Relaxed structures: F-43m CdS(111)B on R3m InSe(0001)

4 cells of CdS(111)B on 4 of InSe(0001), with [10-1] along [1-210]; the film is strained by −3.0% and −3.0% in the plane and +2.8% along its normal. The learned potential PET-MAD placed the film on the substrate, for up to three pairs of terminations. DFT then relaxed up to 6 Å on each side of the interface, with the rest of the substrate held and the rest of the film rigid, and the same atoms of each slab alone.

The interface (28 Cd, 24 In, 28 S and 24 Se atoms), relaxed in r2SCAN+rVV10:
104
Lattice="8.044 0 0 -4.022 6.9663 0 0 0 60.48" pbc="T T F"
Se 0.005 0.006 6.936
Se 4.027 0.006 6.936
Se -2.006 3.489 6.936
Se 2.016 3.489 6.936
In 0.005 2.328 8.209
In 4.027 2.328 8.209
In -2.006 5.812 8.209
In 2.016 5.812 8.209
In 0 2.322 11.005
In 4.022 2.322 11.005
In -2.011 5.805 11.005
In 2.011 5.805 11.005
Se 0 0 12.275
Se 4.022 0 12.275
Se -2.011 3.483 12.275
Se 2.011 3.483 12.275
Se 0 2.322 15.38
Se 4.022 2.322 15.38
Se -2.011 5.805 15.38
Se 2.011 5.805 15.38
In 2.011 1.161 16.649
In 6.033 1.161 16.649
In 0 4.644 16.649
In 4.022 4.644 16.649
In 2.011 1.161 19.437
In 6.033 1.161 19.437
In 0 4.644 19.437
In 4.022 4.644 19.437
Se 0 2.322 20.708
Se 4.022 2.322 20.708
Se -2.011 5.805 20.708
Se 2.011 5.805 20.708
Se 2.011 1.161 23.812
Se 6.033 1.161 23.812
Se 0 4.644 23.812
Se 4.022 4.644 23.812
In 4.02 0.016 25.067
In 8.042 0.001 25.115
In 2.023 3.477 25.067
In 6.019 3.477 25.068
In 4.023 0.162 27.845
In 2.158 3.401 27.845
In 5.895 3.405 27.848
In 0 0.004 27.932
Se 0.007 4.643 28.784
Se 2.013 1.16 29.222
Se 6.036 1.162 29.223
Se 4.026 4.649 29.223
Cd 0.021 4.671 31.407
S 0.036 0.025 32.321
S -1.933 3.535 32.523
S 1.989 3.541 32.509
S 0.033 6.934 32.516
Cd 4.042 2.351 33.369
Cd 0.029 2.186 33.534
Cd -2.12 5.913 33.538
Cd 2.183 5.915 33.531
S 4.068 2.347 35.928
S 0.047 2.344 36.039
S -1.968 5.832 36.041
S 2.06 5.832 36.037
Cd 2.056 1.187 36.954
Cd 6.078 1.187 36.954
Cd 0.045 4.67 36.954
Cd 4.067 4.67 36.954
S 2.055 1.187 39.475
S 6.077 1.187 39.475
S 0.044 4.671 39.475
S 4.066 4.671 39.475
Cd 0.045 0.026 40.434
Cd 4.067 0.026 40.434
Cd -1.966 3.509 40.434
Cd 2.056 3.509 40.434
S 0.044 0.026 42.955
S 4.066 0.026 42.955
S -1.967 3.51 42.955
S 2.055 3.51 42.955
Cd 0.045 2.348 43.915
Cd 4.067 2.348 43.915
Cd -1.966 5.831 43.915
Cd 2.056 5.831 43.915
S 0.044 2.349 46.436
S 4.066 2.349 46.436
S -1.967 5.832 46.436
S 2.055 5.832 46.436
Cd 2.056 1.187 47.396
Cd 6.078 1.187 47.396
Cd 0.045 4.67 47.396
Cd 4.067 4.67 47.396
S 2.045 1.192 49.896
S 6.069 1.195 49.897
S 0.036 4.676 49.897
S 4.062 4.671 49.956
Cd 4.058 0.034 50.822
Cd 0.034 0.064 50.896
Cd -1.938 3.496 50.908
Cd 2.018 3.496 50.896
S 4.052 0.042 53.373
S 0.026 0.339 53.418
S -1.724 3.378 53.432
S 1.782 3.372 53.42
Cd 4.052 2.553 53.542
Cd 2.203 5.747 53.54
Cd -2.145 5.756 53.542

The strained slab of F-43m CdS(111)B alone (28 Cd and 28 S atoms), relaxed in r2SCAN+rVV10:
56
Lattice="8.044 0 0 -4.022 6.9663 0 0 0 35.84" pbc="T T F"
Cd 0.03 4.683 6.848
S 0.042 0.033 7.771
S -1.911 3.552 7.923
S 1.983 3.555 7.91
S 0.039 6.929 7.924
Cd 4.051 2.361 8.724
Cd 0.035 2.186 8.958
Cd -2.121 5.925 8.964
Cd 2.196 5.926 8.958
S 4.071 2.351 11.304
S 0.05 2.352 11.461
S -1.962 5.835 11.464
S 2.06 5.835 11.461
Cd 2.059 1.191 12.362
Cd 6.081 1.191 12.362
Cd 0.048 4.674 12.362
Cd 4.07 4.674 12.362
S 2.059 1.191 14.883
S 6.081 1.191 14.883
S 0.048 4.675 14.883
S 4.07 4.675 14.883
Cd 0.048 0.03 15.843
Cd 4.07 0.03 15.843
Cd -1.963 3.513 15.843
Cd 2.059 3.513 15.843
S 0.048 0.03 18.364
S 4.07 0.03 18.364
S -1.963 3.513 18.364
S 2.059 3.513 18.364
Cd 0.048 2.352 19.323
Cd 4.07 2.352 19.323
Cd -1.963 5.835 19.323
Cd 2.059 5.835 19.323
S 0.048 2.352 21.844
S 4.07 2.352 21.844
S -1.963 5.835 21.844
S 2.059 5.835 21.844
Cd 2.059 1.191 22.804
Cd 6.081 1.191 22.804
Cd 0.048 4.674 22.804
Cd 4.07 4.674 22.804
S 2.048 1.196 25.304
S 6.072 1.199 25.306
S 0.039 4.68 25.305
S 4.065 4.675 25.365
Cd 4.061 0.037 26.23
Cd 0.037 0.068 26.304
Cd -1.934 3.5 26.317
Cd 2.021 3.5 26.305
S 4.055 0.046 28.781
S 0.029 0.343 28.826
S -1.72 3.382 28.84
S 1.785 3.376 28.828
Cd 2.207 5.751 28.948
Cd 4.055 2.557 28.95
Cd -2.142 5.76 28.95

The interface (28 Cd, 24 In, 28 S and 24 Se atoms), relaxed in r2SCAN+rVV10:
104
Lattice="8.044 0 0 -4.022 6.9663 0 0 0 64" pbc="T T F"
Se 0.005 0.006 7.656
Se 4.027 0.006 7.656
Se -2.006 3.489 7.656
Se 2.016 3.489 7.656
In 0.005 2.328 8.929
In 4.027 2.328 8.929
In -2.006 5.812 8.929
In 2.016 5.812 8.929
In 0 2.322 11.725
In 4.022 2.322 11.725
In -2.011 5.805 11.725
In 2.011 5.805 11.725
Se 0 0 12.995
Se 4.022 0 12.995
Se -2.011 3.483 12.995
Se 2.011 3.483 12.995
Se 0 2.322 16.099
Se 4.022 2.322 16.099
Se -2.011 5.805 16.099
Se 2.011 5.805 16.099
In 2.011 1.161 17.369
In 6.033 1.161 17.369
In 0 4.644 17.369
In 4.022 4.644 17.369
In 2.011 1.161 20.157
In 6.033 1.161 20.157
In 0 4.644 20.157
In 4.022 4.644 20.157
Se 0 2.322 21.427
Se 4.022 2.322 21.427
Se -2.011 5.805 21.427
Se 2.011 5.805 21.427
Se 2.011 1.161 24.532
Se 6.033 1.161 24.532
Se 0 4.644 24.532
Se 4.022 4.644 24.532
In 4.02 0.001 25.812
In 8.042 0.002 25.792
In 2.008 3.484 25.792
In 6.032 3.484 25.792
In 2.007 3.481 28.569
In 6.025 3.481 28.569
In -0.006 6.964 28.622
In 4.016 6.96 28.568
Se 4.018 4.64 29.822
Se 1.984 1.17 29.85
Se 6.051 1.169 29.85
Se -0.004 4.615 29.851
S 3.996 2.411 32.708
S -2.101 5.769 32.709
S 2.069 5.773 32.709
Cd 2.324 0.971 33.742
Cd 5.672 0.975 33.737
Cd -0.016 5.044 33.735
Cd 4.005 4.649 33.813
S 1.968 1.182 36.244
S 6.021 1.184 36.243
S -0.024 4.642 36.243
S 3.997 4.656 36.338
Cd 3.993 0.016 37.205
Cd 8.013 0.013 37.21
Cd 1.982 3.497 37.21
Cd 6.009 3.498 37.21
S 4.002 0.009 39.736
S 8.024 0.009 39.736
S 1.991 3.493 39.736
S 6.013 3.493 39.736
Cd -0.019 2.331 40.695
Cd 4.003 2.331 40.695
Cd -2.03 5.814 40.695
Cd 1.992 5.814 40.695
S -0.02 2.331 43.216
S 4.002 2.331 43.216
S -2.031 5.815 43.216
S 1.991 5.815 43.216
Cd 1.992 1.17 44.176
Cd 6.013 1.17 44.176
Cd -0.02 4.653 44.176
Cd 4.003 4.653 44.176
S 1.991 1.17 46.697
S 6.013 1.17 46.697
S -0.02 4.654 46.697
S 4.002 4.654 46.697
Cd 4.003 0.009 47.656
Cd 8.025 0.009 47.656
Cd 1.991 3.492 47.656
Cd 6.013 3.492 47.656
S 4.002 0.009 50.177
S 8.024 0.009 50.177
S 1.991 3.493 50.177
S 6.013 3.493 50.177
Cd 4.003 2.319 51.046
Cd -2.021 5.818 51.046
Cd 1.983 5.82 51.037
Cd -0.021 2.332 51.388
S 3.998 2.298 53.533
S -1.992 5.865 53.533
S 1.924 5.865 53.523
Cd 3.986 4.678 53.768
S -0.028 2.345 54.158
Cd 2.174 1.086 54.843
Cd 5.817 1.077 54.848
Cd -0.03 4.883 54.837
S 3.997 0.025 56.355

The strained slab of F-43m CdS(111)B alone (28 Cd and 28 S atoms), relaxed in r2SCAN+rVV10:
56
Lattice="8.044 0 0 -4.022 6.9663 0 0 0 38.4" pbc="T T F"
S 3.971 2.411 7.361
S -2.112 5.788 7.361
S 2.03 5.794 7.361
Cd 2.321 0.972 8.439
Cd 5.627 0.978 8.434
Cd 3.978 4.665 8.446
Cd -0.04 5.078 8.436
S 1.957 1.187 10.932
S 6.011 1.19 10.926
S -0.037 4.645 10.929
S 3.984 4.663 10.986
Cd 3.984 0.02 11.889
Cd 8.002 0.009 11.888
Cd 1.981 3.508 11.888
Cd 5.985 3.509 11.889
S 3.998 0.013 14.413
S 8.02 0.013 14.413
S 1.987 3.497 14.413
S 6.009 3.497 14.413
Cd -0.024 2.335 15.372
Cd 3.998 2.335 15.372
Cd -2.035 5.819 15.372
Cd 1.987 5.819 15.372
S -0.024 2.336 17.893
S 3.998 2.336 17.893
S -2.035 5.819 17.893
S 1.987 5.819 17.893
Cd 1.987 1.174 18.853
Cd 6.009 1.174 18.853
Cd -0.024 4.657 18.853
Cd 3.998 4.657 18.853
S 1.987 1.175 21.374
S 6.009 1.175 21.374
S -0.024 4.658 21.374
S 3.998 4.658 21.374
Cd 3.998 0.013 22.334
Cd 8.02 0.013 22.334
Cd 1.987 3.496 22.334
Cd 6.009 3.496 22.334
S 3.998 0.013 24.854
S 8.02 0.013 24.854
S 1.987 3.497 24.854
S 6.009 3.497 24.854
Cd 3.999 2.323 25.723
Cd -2.025 5.823 25.723
Cd 1.978 5.824 25.714
Cd -0.025 2.336 26.065
S 3.994 2.302 28.21
S -1.996 5.869 28.21
S 1.92 5.869 28.2
Cd 3.982 4.682 28.445
S -0.032 2.35 28.835
Cd 2.17 1.09 29.52
Cd 5.813 1.082 29.525
Cd -0.034 4.887 29.515
S 3.993 0.029 31.032
